Relaxed point defects in SiZnP2 (Pca21)

Each is one defect in a periodic cell, named by the atoms that it adds and removes. Nearby atoms may have rearranged, and its site needn't be the most stable one. Unless it was free, the lattice is the bulk crystal's, which may come from another functional.

One interstitial Si atom (P64Si33Zn32, charge +1, atomic moments summing to 0.4 μB), loosely relaxed in r2SCAN:
129
Lattice="6.4626 -7.6001 0 -6.4626 -7.6001 0 0 0 -24.6524" pbc="T T T"
Zn 3.669 -4.734 -24.648
Zn 0.45 -2.846 -24.647
Si -1.9 -6.652 -23.345
P 0.333 -14.182 -22.404
P -2.874 -8.669 -22.423
P 3.598 -8.619 -22.398
P 0.389 -6.571 -22.408
P 0.473 -10.532 -22.292
P -2.744 -4.673 -22.312
P 3.699 -4.69 -22.275
P 0.489 -2.889 -22.276
Si -0.642 -12.35 -21.537
Si -3.886 -10.506 -21.47
Si 2.564 -10.401 -21.5
Zn -0.626 -8.608 -21.518
Zn -3.955 -6.665 -21.527
Zn 2.66 -6.668 -21.505
Si -0.605 -4.701 -21.529
Zn -0.651 -0.945 -21.545
P -0.603 -12.412 -19.293
P 2.622 -10.36 -19.27
P -0.604 -4.802 -19.286
P -3.838 -10.402 -19.244
P -0.534 -8.473 -19.181
P -3.772 -6.716 -19.199
P 2.693 -6.706 -19.168
P -0.536 -0.876 -19.196
Zn 1.61 -12.341 -18.476
Zn -1.612 -10.452 -18.465
Si -4.871 -8.558 -18.457
Si -1.641 -6.638 -18.47
Si 4.83 -6.643 -18.456
Zn -1.621 -2.836 -18.469
Si 1.597 -8.542 -18.438
Zn 1.597 -4.757 -18.431
P -4.837 -8.609 -16.21
P 1.619 -8.605 -16.195
P -1.617 -6.58 -16.22
P 4.857 -6.577 -16.208
P 1.689 -12.283 -16.128
P -1.532 -10.516 -16.122
P 1.686 -4.692 -16.097
P -1.535 -2.913 -16.126
Zn 0.614 -14.245 -15.389
Si 0.592 -10.452 -15.394
Zn -2.617 -8.555 -15.393
Zn 3.845 -8.55 -15.393
Zn 0.594 -6.652 -15.38
Si -2.644 -4.743 -15.403
Si 3.822 -4.746 -15.392
Si 0.591 -2.849 -15.397
P -2.628 -4.803 -13.153
P 0.6 -10.4 -13.146
P 3.832 -4.801 -13.144
P 0.597 -2.792 -13.149
P 0.701 -14.305 -13.043
P -2.535 -8.497 -13.044
P 3.928 -8.496 -13.045
P 0.695 -6.708 -13.036
Zn -0.435 -12.355 -12.313
Zn 2.797 -10.451 -12.316
Zn -3.67 -10.449 -12.315
Si -0.392 -8.553 -12.327
Si -3.621 -6.653 -12.329
Si 2.839 -6.655 -12.328
Zn -0.434 -4.75 -12.314
Si -0.392 -0.946 -12.326
P -0.385 -8.62 -10.061
P -3.612 -6.586 -10.062
P 2.849 -6.587 -10.063
P -0.382 -1.013 -10.061
P -0.484 -12.292 -9.953
P -3.716 -10.512 -9.952
P 2.746 -10.514 -9.953
P -0.486 -4.686 -9.952
Zn 0.626 -6.65 -9.251
Zn 0.631 -14.249 -9.239
Si 0.618 -10.454 -9.24
Zn -2.605 -8.551 -9.238
Zn 3.859 -8.551 -9.245
Si -2.611 -4.747 -9.238
Si 3.852 -4.748 -9.244
Si 0.618 -2.848 -9.24
P 0.593 -10.387 -6.989
P -2.644 -4.814 -6.986
P 3.826 -4.816 -6.994
P 0.59 -2.786 -6.989
P 0.53 -14.31 -6.883
P -2.707 -8.488 -6.882
P 3.761 -8.483 -6.891
P 0.52 -6.717 -6.897
Zn 1.611 -12.345 -6.172
Zn -1.617 -10.453 -6.186
Si -4.84 -8.55 -6.175
Si 1.627 -8.547 -6.192
Si -1.612 -6.647 -6.179
Si 4.857 -6.644 -6.176
Zn 1.611 -4.753 -6.21
Zn -1.619 -2.85 -6.188
P -4.855 -8.623 -3.913
P 1.617 -8.606 -3.937
P -1.624 -6.593 -3.917
P 4.847 -6.589 -3.916
P 1.534 -4.689 -3.857
P 1.531 -12.279 -3.811
P -1.703 -10.524 -3.83
P -1.69 -2.906 -3.829
Si -0.599 -12.346 -3.101
Si -3.834 -10.467 -3.116
Si 2.638 -10.437 -3.131
Zn -0.596 -8.569 -3.147
Zn -3.841 -6.643 -3.12
Zn 2.631 -6.637 -3.131
Si -0.588 -4.746 -3.142
Zn -0.607 -0.95 -3.093
P -3.836 -10.411 -0.864
P 2.617 -10.349 -0.873
P -0.557 -4.808 -0.876
P -0.605 -12.408 -0.839
P -0.659 -8.55 -0.784
P 2.58 -6.69 -0.763
P -3.938 -6.713 -0.733
P -0.699 -0.908 -0.727
Si 0.445 -6.678 -0.084
Zn -2.802 -4.656 -0.121
Si 0.375 -14.254 -0.021
Zn 0.446 -10.478 -0.002
Si -2.801 -8.572 -0.041
Si 3.631 -8.536 -0.015

P in place of one Zn atom (P65Si32Zn31, charge +3), relaxed in r2SCAN:
128
Lattice="6.4626 -7.6001 0 -6.4626 -7.6001 0 0 0 -24.6524" pbc="T T T"
P 0.378 -14.198 -22.419
P -2.847 -8.598 -22.388
P 3.612 -8.632 -22.374
P 0.396 -6.578 -22.412
P 0.496 -10.489 -22.313
P -2.718 -4.703 -22.308
P 0.507 -2.906 -22.304
P 3.757 -4.682 -22.215
Si -0.547 -12.338 -21.632
Si 2.61 -10.502 -21.631
Si -3.84 -10.434 -21.573
Zn -0.626 -8.53 -21.616
Zn 2.606 -6.655 -21.608
Zn -3.879 -6.622 -21.64
Si -0.588 -4.743 -21.596
Zn -0.627 -0.964 -21.607
P -0.533 -12.399 -19.289
P 2.608 -10.441 -19.285
P -3.789 -10.341 -19.314
P -0.572 -4.788 -19.335
P -0.544 -8.449 -19.241
P 2.739 -6.731 -19.233
P -3.808 -6.642 -19.208
P -0.549 -0.907 -19.228
P 1.597 -12.341 -18.482
Zn -1.591 -10.395 -18.45
Si -1.584 -6.585 -18.46
Zn 1.626 -4.738 -18.471
Si -4.915 -8.581 -18.429
Si 1.56 -8.511 -18.423
Si 4.851 -6.704 -18.417
Zn -1.589 -2.886 -18.446
P 1.688 -12.311 -16.204
P -4.831 -8.63 -16.204
P 1.634 -8.61 -16.202
P -1.591 -6.601 -16.23
P 4.845 -6.588 -16.193
P -1.556 -10.521 -16.132
P 1.695 -4.695 -16.135
P -1.531 -2.903 -16.122
Zn 0.582 -14.304 -15.386
Si 0.549 -10.412 -15.412
Zn -2.617 -8.555 -15.375
Zn 0.624 -6.642 -15.361
Si -2.57 -4.763 -15.419
Si 3.809 -4.752 -15.37
Si 0.599 -2.871 -15.376
Zn 3.845 -8.559 -15.347
P 0.607 -10.418 -13.168
P -2.67 -4.804 -13.186
P 0.701 -14.3 -13.055
P -2.538 -8.503 -13.051
P 3.83 -4.802 -13.137
P 0.595 -2.796 -13.145
P 3.918 -8.492 -13.028
P 0.689 -6.714 -13.038
Zn -0.438 -12.358 -12.298
Zn -3.67 -10.452 -12.298
Zn 2.794 -10.444 -12.301
Si -0.397 -8.562 -12.322
Si -3.624 -6.665 -12.318
Si 2.831 -6.648 -12.301
Zn -0.442 -4.751 -12.311
Si -0.398 -0.948 -12.315
P -0.38 -8.622 -10.063
P -3.613 -6.59 -10.062
P -0.382 -1.011 -10.059
P -0.486 -12.292 -9.952
P -3.719 -10.514 -9.952
P 2.741 -10.514 -9.955
P 2.849 -6.588 -10.049
P -0.497 -4.694 -9.958
Zn 0.627 -14.247 -9.224
Si 0.616 -10.456 -9.224
Zn -2.606 -8.556 -9.229
Zn 3.855 -8.555 -9.228
Zn 0.626 -6.648 -9.229
Si -2.617 -4.747 -9.231
Si 3.851 -4.746 -9.224
Si 0.615 -2.854 -9.233
P 0.589 -10.391 -6.977
P -2.643 -4.815 -6.984
P 3.822 -4.815 -6.977
P 0.586 -2.796 -6.983
P 0.528 -14.315 -6.874
P -2.706 -8.491 -6.879
P 3.756 -8.489 -6.878
P 0.523 -6.711 -6.878
Zn 1.612 -12.349 -6.168
Zn -1.62 -10.452 -6.165
Si -4.84 -8.56 -6.17
Si 1.622 -8.551 -6.169
Si -1.613 -6.647 -6.169
Si 4.853 -6.649 -6.166
Zn 1.614 -4.75 -6.163
Zn -1.62 -2.852 -6.172
P -4.86 -8.625 -3.906
P 1.605 -8.612 -3.906
P -1.629 -6.585 -3.91
P 4.835 -6.587 -3.905
P 1.531 -12.286 -3.812
P -1.696 -10.512 -3.81
P 1.539 -4.694 -3.803
P -1.697 -2.915 -3.818
Si -0.599 -12.347 -3.11
Si -3.824 -10.457 -3.099
Si 2.635 -10.45 -3.115
Zn -0.614 -8.549 -3.113
Zn -3.847 -6.651 -3.123
Zn 2.628 -6.652 -3.089
Si -0.595 -4.747 -3.112
Zn -0.617 -0.954 -3.113
P -0.602 -12.408 -0.841
P -3.825 -10.399 -0.823
P 2.629 -10.403 -0.847
P -0.595 -4.806 -0.846
P -0.701 -8.491 -0.738
P -3.928 -6.701 -0.746
P 2.548 -6.702 -0.709
P -0.705 -0.901 -0.736
Si 0.392 -14.256 -0.058
Zn 0.433 -10.445 -0.063
Zn -2.792 -4.754 -0.054
Si 3.62 -8.562 -0.031
Si -2.84 -8.535 -0.036
Si 0.395 -6.651 -0.042
Zn 3.679 -4.751 -0.001
Zn 0.437 -2.847 -0.045

P in place of one Zn atom (P65Si32Zn31, charge +1), loosely relaxed in r2SCAN:
128
Lattice="6.4626 -7.6001 0 -6.4626 -7.6001 0 0 0 -24.6524" pbc="T T T"
P 0.328 -14.19 -22.394
P -2.928 -8.612 -22.42
P 3.554 -8.614 -22.394
P 0.326 -6.578 -22.392
P 0.43 -10.52 -22.276
P -2.787 -4.699 -22.294
P 3.676 -4.691 -22.286
P 0.441 -2.911 -22.297
Si -0.67 -12.364 -21.554
Si -3.9 -10.458 -21.583
Si 2.563 -10.469 -21.591
Zn -0.718 -8.549 -21.643
Zn -3.917 -6.649 -21.578
Zn 2.549 -6.64 -21.584
Si -0.668 -4.735 -21.564
Zn -0.685 -0.96 -21.596
P -0.686 -12.44 -19.277
P -3.902 -10.395 -19.325
P 2.547 -10.395 -19.34
P -0.665 -8.488 -19.303
P -0.679 -4.785 -19.29
P -3.832 -6.702 -19.215
P 2.611 -6.719 -19.218
P -0.579 -0.909 -19.223
Si 1.455 -8.57 -18.615
Zn 1.534 -12.355 -18.498
Zn -1.699 -10.454 -18.516
Si -4.902 -8.555 -18.504
Si 4.742 -6.718 -18.505
Si -1.697 -6.642 -18.517
Zn 1.536 -4.746 -18.493
Zn -1.727 -2.81 -18.484
P 1.446 -8.624 -16.418
P -1.632 -6.529 -16.25
P -1.57 -10.564 -16.155
P -4.833 -8.592 -16.24
P 4.822 -6.671 -16.181
P 1.647 -12.29 -16.136
P 1.63 -4.667 -16.129
P -1.573 -2.789 -16.066
Si 0.557 -10.446 -15.459
Zn 0.613 -14.274 -15.361
Zn -2.613 -8.546 -15.401
Zn 0.585 -6.663 -15.434
Si 3.758 -4.757 -15.374
Si -2.697 -4.727 -15.385
Si 0.612 -2.79 -15.365
P 3.775 -8.537 -15.232
P 0.683 -10.376 -13.199
P -2.463 -8.492 -13.051
P 0.785 -6.725 -13.08
P -2.547 -4.798 -13.149
P 3.906 -4.805 -13.142
P 0.683 -2.789 -13.125
P 4.152 -8.492 -12.955
P -5.668 -6.695 -13.02
Zn -0.341 -12.333 -12.316
Zn 2.876 -10.451 -12.325
Zn -3.581 -10.449 -12.303
Si -0.317 -8.554 -12.336
Si -3.534 -6.646 -12.314
Si 2.918 -6.649 -12.325
Zn -0.339 -4.76 -12.313
Si -0.205 -0.938 -12.218
P -0.311 -8.616 -10.075
P -3.534 -6.588 -10.054
P 2.928 -6.605 -10.066
P -0.415 -12.296 -9.955
P 2.81 -10.506 -9.963
P -0.416 -4.693 -9.95
P -0.269 -1.023 -9.983
P -3.647 -10.52 -9.945
Zn 0.716 -14.232 -9.198
Si 0.677 -10.449 -9.234
Zn -2.528 -8.558 -9.231
Zn 3.942 -8.562 -9.226
Zn 0.698 -6.658 -9.232
Si 3.921 -4.755 -9.232
Si -2.544 -4.744 -9.231
Si 0.701 -2.875 -9.189
P 0.624 -10.389 -6.987
P -2.604 -4.813 -6.983
P 3.863 -4.826 -6.985
P 0.567 -14.308 -6.853
P -2.673 -8.491 -6.881
P 3.792 -8.492 -6.878
P 0.56 -6.721 -6.88
P 0.635 -2.809 -6.95
Zn 1.65 -12.337 -6.151
Zn -1.589 -10.457 -6.16
Si -4.805 -8.557 -6.153
Si 1.656 -8.557 -6.16
Si 4.887 -6.653 -6.152
Si -1.579 -6.649 -6.162
Zn -1.587 -2.856 -6.152
Zn 1.656 -4.77 -6.147
P -4.853 -8.618 -3.902
P 1.608 -8.617 -3.905
P -1.623 -6.586 -3.908
P 4.839 -6.587 -3.899
P 1.538 -12.283 -3.804
P -1.692 -10.512 -3.809
P 1.54 -4.696 -3.802
P -1.693 -2.911 -3.803
Si -0.594 -12.345 -3.093
Si -3.826 -10.456 -3.097
Si 2.636 -10.449 -3.086
Zn -0.611 -8.548 -3.078
Zn 2.622 -6.654 -3.073
Zn -3.843 -6.647 -3.086
Si -0.594 -4.747 -3.096
Zn -0.609 -0.949 -3.077
P -0.611 -12.401 -0.839
P -3.846 -10.403 -0.846
P 2.612 -10.399 -0.831
P -0.61 -4.801 -0.843
P -0.725 -8.494 -0.721
P -3.951 -6.693 -0.732
P 2.515 -6.696 -0.719
P -0.723 -0.893 -0.721
Si 0.367 -14.249 -0.016
Zn 0.414 -10.448 0.001
Si -2.877 -8.544 -0.032
Si 3.595 -8.544 -0.014
Si 0.366 -6.646 -0.014
Zn -2.803 -4.75 -0.012
Zn 3.66 -4.746 -0.005
Zn 0.422 -2.845 -0.016

P in place of one Zn atom (P65Si32Zn31, charge +2, atomic moments summing to 0.5 μB), loosely relaxed in r2SCAN:
128
Lattice="6.4626 -7.6001 0 -6.4626 -7.6001 0 0 0 -24.6524" pbc="T T T"
P 0.346 -14.191 -22.395
P -2.897 -8.614 -22.407
P 3.569 -8.616 -22.396
P 0.337 -6.582 -22.387
P 0.447 -10.52 -22.269
P -2.771 -4.693 -22.292
P 3.691 -4.691 -22.287
P 0.46 -2.912 -22.302
Si -0.653 -12.366 -21.565
Si -3.881 -10.456 -21.589
Si 2.58 -10.465 -21.592
Zn -0.685 -8.555 -21.61
Zn -3.896 -6.649 -21.596
Zn 2.561 -6.643 -21.607
Si -0.649 -4.734 -21.575
Zn -0.669 -0.963 -21.616
P -0.643 -12.438 -19.284
P -3.86 -10.384 -19.328
P 2.588 -10.403 -19.329
P -0.633 -4.796 -19.299
P -0.589 -8.491 -19.227
P -3.787 -6.711 -19.224
P 2.656 -6.71 -19.222
P -0.548 -0.902 -19.233
Si 1.554 -8.562 -18.58
Zn 1.573 -12.368 -18.515
Zn -1.663 -10.464 -18.522
Si -4.873 -8.552 -18.513
Si 4.783 -6.707 -18.527
Si -1.66 -6.637 -18.508
Zn 1.581 -4.732 -18.516
Zn -1.674 -2.823 -18.533
P 1.499 -8.603 -16.317
P -1.545 -10.557 -16.157
P -4.821 -8.59 -16.247
P 4.849 -6.654 -16.186
P -1.616 -6.529 -16.242
P 1.668 -12.286 -16.149
P 1.656 -4.663 -16.15
P -1.557 -2.813 -16.106
Zn 0.646 -14.268 -15.362
Si 0.571 -10.476 -15.404
Zn -2.61 -8.546 -15.393
Zn 0.585 -6.612 -15.391
Si -2.692 -4.737 -15.369
Si 3.768 -4.743 -15.362
Si 0.635 -2.794 -15.377
P 3.826 -8.541 -15.318
P 0.64 -10.384 -13.165
P 0.735 -6.714 -13.059
P -2.579 -4.804 -13.139
P 3.877 -4.795 -13.136
P 0.654 -2.793 -13.143
P 0.755 -14.293 -13.031
P -2.491 -8.492 -13.049
P 4.038 -8.502 -13.034
Zn -0.377 -12.341 -12.298
Zn 2.82 -10.483 -12.308
Zn -3.61 -10.437 -12.288
Si -0.355 -8.551 -12.313
Si -3.57 -6.655 -12.302
Si 2.859 -6.623 -12.329
Zn -0.375 -4.753 -12.302
Si -0.263 -0.944 -12.277
P -0.343 -8.62 -10.06
P 2.904 -6.607 -10.074
P -0.446 -12.29 -9.953
P 2.786 -10.511 -9.958
P -3.563 -6.591 -10.05
P -0.44 -4.7 -9.952
P -0.326 -1.016 -10.032
P -3.68 -10.519 -9.943
Zn 0.68 -14.234 -9.212
Si 0.654 -10.452 -9.221
Zn -2.562 -8.561 -9.217
Zn 3.903 -8.567 -9.217
Zn 0.674 -6.663 -9.226
Si 3.894 -4.753 -9.224
Si -2.565 -4.749 -9.222
Si 0.66 -2.868 -9.205
P 0.617 -10.391 -6.978
P -2.618 -4.815 -6.977
P 3.843 -4.824 -6.98
P 0.614 -2.795 -6.964
P 0.551 -14.317 -6.869
P -2.681 -8.491 -6.874
P 3.78 -8.491 -6.876
P 0.552 -6.718 -6.878
Zn 1.633 -12.35 -6.15
Zn -1.598 -10.458 -6.155
Si -4.814 -8.556 -6.151
Si 1.646 -8.555 -6.153
Si 4.876 -6.651 -6.152
Si -1.586 -6.649 -6.156
Zn 1.634 -4.756 -6.149
Zn -1.601 -2.855 -6.149
P -4.857 -8.617 -3.9
P 1.606 -8.617 -3.9
P -1.624 -6.586 -3.903
P 4.835 -6.587 -3.899
P 1.536 -12.288 -3.803
P -1.693 -10.512 -3.806
P 1.536 -4.691 -3.802
P -1.695 -2.912 -3.802
Si -0.595 -12.347 -3.093
Si -3.827 -10.453 -3.095
Si 2.634 -10.452 -3.089
Zn -0.612 -8.55 -3.077
Zn 2.618 -6.651 -3.076
Zn -3.843 -6.649 -3.082
Si -0.595 -4.747 -3.093
Zn -0.613 -0.95 -3.08
P -0.605 -12.404 -0.838
P -3.839 -10.402 -0.84
P 2.614 -10.401 -0.831
P -0.607 -4.804 -0.839
P -0.716 -8.497 -0.717
P -3.945 -6.697 -0.725
P 2.518 -6.696 -0.717
P -0.721 -0.895 -0.723
Si 0.372 -14.253 -0.021
Zn 0.419 -10.449 0
Si -2.864 -8.544 -0.028
Si 3.598 -8.546 -0.021
Si 0.371 -6.65 -0.016
Zn -2.801 -4.75 -0.018
Zn 3.665 -4.749 -0.013
Zn 0.426 -2.845 -0.027

P in place of one Si atom (P65Si31Zn32, charge +1), relaxed in r2SCAN:
128
Lattice="6.4626 -7.6001 0 -6.4626 -7.6001 0 0 0 -24.6524" pbc="T T T"
P 0.396 -14.181 -22.397
P -2.874 -8.63 -22.395
P 3.593 -8.603 -22.395
P 0.358 -6.552 -22.377
P 0.505 -10.514 -22.291
P -2.704 -4.695 -22.278
P 3.727 -4.689 -22.281
P 0.46 -2.931 -22.278
Si -0.607 -12.35 -21.552
Zn -0.648 -8.564 -21.552
Zn -3.854 -6.665 -21.555
P -0.618 -4.748 -21.562
Zn -0.654 -0.93 -21.555
Si -3.849 -10.475 -21.544
Si 2.622 -10.438 -21.543
Zn 2.608 -6.635 -21.549
P -0.589 -12.406 -19.307
P -3.821 -10.387 -19.303
P 2.642 -10.383 -19.301
P -0.596 -4.802 -19.346
P -0.524 -8.49 -19.205
P -3.764 -6.71 -19.21
P 2.707 -6.714 -19.204
P -0.53 -0.878 -19.207
Zn 1.618 -12.345 -18.48
Zn -1.611 -10.455 -18.473
Si -4.857 -8.554 -18.483
Si 1.611 -8.551 -18.473
Si -1.637 -6.663 -18.496
Si 4.841 -6.637 -18.477
Zn 1.629 -4.748 -18.486
Zn -1.617 -2.833 -18.485
P -4.826 -8.611 -16.233
P 1.634 -8.613 -16.224
P -1.59 -6.575 -16.245
P 4.865 -6.58 -16.228
P 1.698 -12.287 -16.137
P -1.528 -10.515 -16.129
P 1.694 -4.688 -16.139
P -1.523 -2.915 -16.141
Zn 0.62 -14.25 -15.399
Si 0.6 -10.453 -15.408
Zn -2.608 -8.55 -15.403
Zn 3.853 -8.549 -15.4
Zn 0.622 -6.651 -15.395
Si -2.634 -4.748 -15.417
Si 3.828 -4.749 -15.411
Si 0.604 -2.849 -15.412
P 0.599 -10.395 -13.158
P -2.624 -4.8 -13.165
P 3.835 -4.799 -13.16
P 0.599 -2.795 -13.162
P 0.702 -14.305 -13.051
P -2.533 -8.496 -13.053
P 3.93 -8.501 -13.05
P 0.702 -6.704 -13.048
Zn -0.432 -12.352 -12.318
Zn -3.669 -10.45 -12.32
Zn 2.794 -10.452 -12.319
Si -0.389 -8.548 -12.333
Si -3.618 -6.65 -12.337
Si 2.845 -6.652 -12.336
Zn -0.433 -4.751 -12.318
Si -0.389 -0.948 -12.333
P -0.383 -8.614 -10.065
P -3.611 -6.585 -10.068
P 2.852 -6.587 -10.067
P -0.383 -1.014 -10.065
P -0.485 -12.29 -9.954
P -3.718 -10.512 -9.955
P 2.743 -10.514 -9.954
P -0.486 -4.69 -9.955
Zn 0.631 -14.248 -9.237
Si 0.615 -10.45 -9.238
Zn -2.606 -8.551 -9.24
Zn 3.857 -8.552 -9.24
Zn 0.631 -6.649 -9.239
Si -2.611 -4.747 -9.238
Si 3.852 -4.747 -9.239
Si 0.616 -2.85 -9.24
P 0.586 -10.389 -6.983
P -2.642 -4.815 -6.984
P 3.822 -4.813 -6.984
P 0.589 -2.789 -6.986
P 0.523 -14.311 -6.877
P -2.709 -8.487 -6.881
P 3.754 -8.486 -6.881
P 0.525 -6.713 -6.88
Zn 1.612 -12.346 -6.168
Zn -1.621 -10.45 -6.164
Si -4.843 -8.552 -6.172
Si 1.62 -8.553 -6.17
Si -1.612 -6.647 -6.168
Si 4.849 -6.645 -6.165
Zn 1.612 -4.747 -6.175
Zn -1.62 -2.851 -6.173
P -4.864 -8.616 -3.909
P 1.599 -8.616 -3.907
P -1.632 -6.587 -3.906
P 4.828 -6.584 -3.901
P 1.53 -12.286 -3.809
P -1.701 -10.508 -3.804
P 1.53 -4.689 -3.816
P -1.699 -2.906 -3.814
Si -0.6 -12.345 -3.098
Si -3.837 -10.452 -3.101
Si 2.633 -10.45 -3.1
Zn -0.613 -8.546 -3.083
Zn -3.847 -6.648 -3.091
Zn 2.611 -6.649 -3.087
Si -0.6 -4.743 -3.115
Zn -0.615 -0.946 -3.086
P -0.602 -4.793 -0.851
P -0.6 -12.407 -0.838
P -3.836 -10.402 -0.837
P 2.624 -10.395 -0.835
P -0.71 -8.493 -0.712
P -3.924 -6.697 -0.725
P 2.526 -6.691 -0.716
P -0.709 -0.889 -0.718
Si 0.394 -14.248 -0.018
Zn 0.432 -10.45 -0.009
Si -2.855 -8.55 -0.015
Si 3.609 -8.543 -0.017
Si 0.374 -6.635 -0.034
Zn -2.785 -4.745 -0.025
Zn 3.674 -4.744 -0.002
Zn 0.429 -2.847 -0.021

Zn in place of one P atom (P63Si32Zn33, charge +1), relaxed in r2SCAN:
128
Lattice="6.4626 -7.6001 0 -6.4626 -7.6001 0 0 0 -24.6524" pbc="T T T"
Zn 0.479 -10.398 -24.639
Zn -2.788 -4.648 -24.641
Zn 3.534 -8.752 -22.506
P 0.316 -14.171 -22.438
P -2.862 -8.608 -22.411
P 0.382 -6.624 -22.426
P -2.766 -4.732 -22.254
P 3.732 -4.626 -22.336
P 0.443 -2.94 -22.324
P 0.524 -10.527 -22.248
Si -3.868 -10.431 -21.581
Zn -0.644 -8.589 -21.557
Zn -3.891 -6.688 -21.554
Si -0.616 -12.333 -21.536
Si -0.639 -4.795 -21.546
Si 2.615 -10.546 -21.354
Zn 2.473 -6.336 -21.447
Zn -0.301 -0.929 -21.417
P -0.612 -12.458 -19.292
P -3.841 -10.45 -19.326
P -0.595 -4.871 -19.3
P -0.541 -8.538 -19.2
P -3.777 -6.784 -19.199
P 2.731 -6.844 -19.218
P 2.598 -10.527 -19.143
P -0.535 -0.96 -19.132
Zn -1.637 -10.497 -18.471
Si -1.639 -6.703 -18.47
Si 4.846 -6.692 -18.464
Zn 1.619 -4.832 -18.5
Zn 1.569 -12.477 -18.402
Si 1.58 -8.653 -18.446
Si -4.84 -8.629 -18.446
Zn -1.628 -2.94 -18.433
P -4.844 -8.669 -16.202
P 1.604 -8.652 -16.202
P -1.623 -6.628 -16.221
P 4.842 -6.635 -16.219
P 1.679 -12.351 -16.077
P -1.541 -10.555 -16.125
P 1.699 -4.749 -16.146
P -1.534 -2.963 -16.1
Zn 0.591 -14.311 -15.378
Si 0.585 -10.502 -15.392
Zn -2.627 -8.596 -15.389
Zn 3.822 -8.604 -15.392
Zn 0.588 -6.689 -15.389
Si -2.645 -4.796 -15.385
Si 3.824 -4.791 -15.404
Si 0.598 -2.915 -15.397
P 3.836 -4.826 -13.156
P 0.601 -10.417 -13.147
P -2.627 -4.83 -13.139
P 0.611 -2.826 -13.148
P 0.693 -14.336 -13.039
P -2.531 -8.518 -13.046
P 3.93 -8.519 -13.047
P 0.699 -6.728 -13.045
Zn -0.431 -12.371 -12.315
Zn -3.657 -10.469 -12.314
Zn 2.799 -10.47 -12.314
Si -0.39 -8.569 -12.324
Si -3.624 -6.678 -12.325
Si 2.842 -6.674 -12.33
Zn -0.429 -4.773 -12.313
Si -0.391 -0.977 -12.326
P -0.378 -8.619 -10.06
P -3.612 -6.591 -10.061
P 2.851 -6.59 -10.065
P -0.382 -1.022 -10.062
P -0.483 -12.291 -9.956
P -3.715 -10.512 -9.955
P 2.747 -10.515 -9.953
P -0.481 -4.691 -9.954
Zn 0.63 -14.25 -9.242
Si 0.62 -10.453 -9.236
Zn -2.6 -8.552 -9.24
Zn 3.859 -8.553 -9.238
Zn 0.63 -6.65 -9.239
Si -2.608 -4.748 -9.241
Si 3.853 -4.746 -9.247
Si 0.619 -2.85 -9.239
P 0.595 -10.378 -6.985
P -2.635 -4.801 -6.99
P 3.83 -4.796 -6.998
P 0.593 -2.763 -6.992
P 0.536 -14.287 -6.887
P -2.694 -8.469 -6.889
P 3.762 -8.468 -6.884
P 0.53 -6.698 -6.885
Zn 1.626 -12.327 -6.163
Zn -1.615 -10.436 -6.177
Si -4.827 -8.526 -6.188
Si 1.627 -8.536 -6.181
Si -1.603 -6.627 -6.171
Si 4.861 -6.622 -6.182
Zn 1.616 -4.725 -6.209
Zn -1.617 -2.836 -6.184
P -4.831 -8.557 -3.933
P 1.614 -8.567 -3.925
P -1.608 -6.552 -3.91
P 4.847 -6.536 -3.926
P 1.518 -4.61 -3.858
P 1.548 -12.241 -3.805
P -1.692 -10.465 -3.82
P -1.695 -2.865 -3.827
Zn 2.613 -6.566 -3.192
Zn -0.582 -0.901 -3.162
Si -0.585 -12.294 -3.109
Si -3.827 -10.397 -3.121
Si 2.642 -10.394 -3.1
Zn -0.589 -8.512 -3.092
Zn -3.816 -6.597 -3.093
Si -0.597 -4.696 -3.119
P -3.844 -10.317 -0.86
P -0.606 -4.757 -0.855
P -0.581 -12.34 -0.845
P 2.664 -10.278 -0.834
P 2.52 -6.555 -0.846
P -0.662 -0.821 -0.813
P -0.686 -8.459 -0.727
P -3.897 -6.617 -0.726
Si 0.412 -14.202 -0.071
Si 3.664 -8.337 -0.145
Si 0.407 -6.6 -0.067
Zn 3.673 -4.658 -0.061
Zn 0.414 -2.79 -0.057
Si -2.835 -8.485 -0.034
